Relaxed surfaces of GeSi7O16 (P3121)

Miller indices refer to the conventional cell with roughly a = 10.0 Å, c = 11.1 Å. A slab's termination, or an adsorbate's site, needn't be the most stable one. Unless it was free, the lattice is the bulk crystal's, which may come from another functional.

A (0001) slab (3 Ge, 48 O and 21 Si atoms), relaxed in r2SCAN with the first 36 atoms held:
72
Lattice="9.863 0 0 -4.9315 8.5416 0 0 0 27.226" pbc="T T F"
O 8.117 0.486 11.152
O 3.261 0.616 11.211
O 0.771 4.849 11.229
O 5.724 4.887 11.197
O 3.866 3.098 11.702
O -3.548 7.4 11.739
O 1.353 7.331 11.807
O -1.171 3.151 11.866
Si 4.774 4.262 12.342
Si 2.327 0 12.384
Si 7.186 0 12.384
Si -0.158 4.279 12.427
O 3.761 5.391 12.903
O 1.384 1.142 13.03
O 6.285 1.21 12.962
O -1.066 5.444 13.067
O 5.703 3.692 13.54
O 0.793 3.655 13.571
O -1.671 7.926 13.558
O 3.186 8.056 13.617
Si 1.306 2.261 14.196
Si 6.246 2.303 14.162
Ge 3.776 6.541 14.196
Si -1.129 6.561 14.23
O 2.769 2.514 14.82
O 7.699 2.516 14.834
O 5.383 6.787 14.775
O 0.346 6.785 14.852
O 5.247 1.799 15.325
O 0.297 1.769 15.362
O -2.094 6.048 15.43
O 2.788 5.952 15.489
Si -1.164 2.016 16.007
Si 3.785 2.003 15.965
Si -3.593 6.223 16.007
Si 1.304 6.265 16.05
Ge -3.165 7.478 7.81
O 1.302 0.72 7.909
O -1.464 7.71 8.746
Si 1.158 1.724 9.132
O -0.298 2.574 9.133
O 5.695 6.825 9.227
O 2.615 2.486 9.421
Si -0.141 8.14 9.416
O 0.989 6.995 9.464
O 5.026 1.19 9.719
Si 3.716 1.983 10.507
O 3.421 6.195 10.536
O 0.804 1.058 10.596
Ge -0.752 1.869 10.742
Si 1.779 6.179 10.748
Si 5.339 6.437 10.714
O 5.849 4.693 16.4
O 3.269 0.589 16.514
O 8.14 0.629 16.564
O 0.602 4.924 16.673
O 3.868 3.144 17.122
O -1.169 3.108 17.215
O 1.49 7.332 17.249
O -3.917 7.142 17.293
Si -0.737 4.634 17.511
Si 4.999 4.138 17.676
Si 2.554 8.399 17.83
O -1.538 5.558 18.406
O 4.384 5.381 18.475
O 6.711 0.945 18.747
O 5.976 3.381 18.714
Si 5.068 6.863 18.658
O 3.76 7.818 18.692
Si 7.08 2.41 19.271
O -3.924 7.03 19.987
O 8.252 2.764 20.182
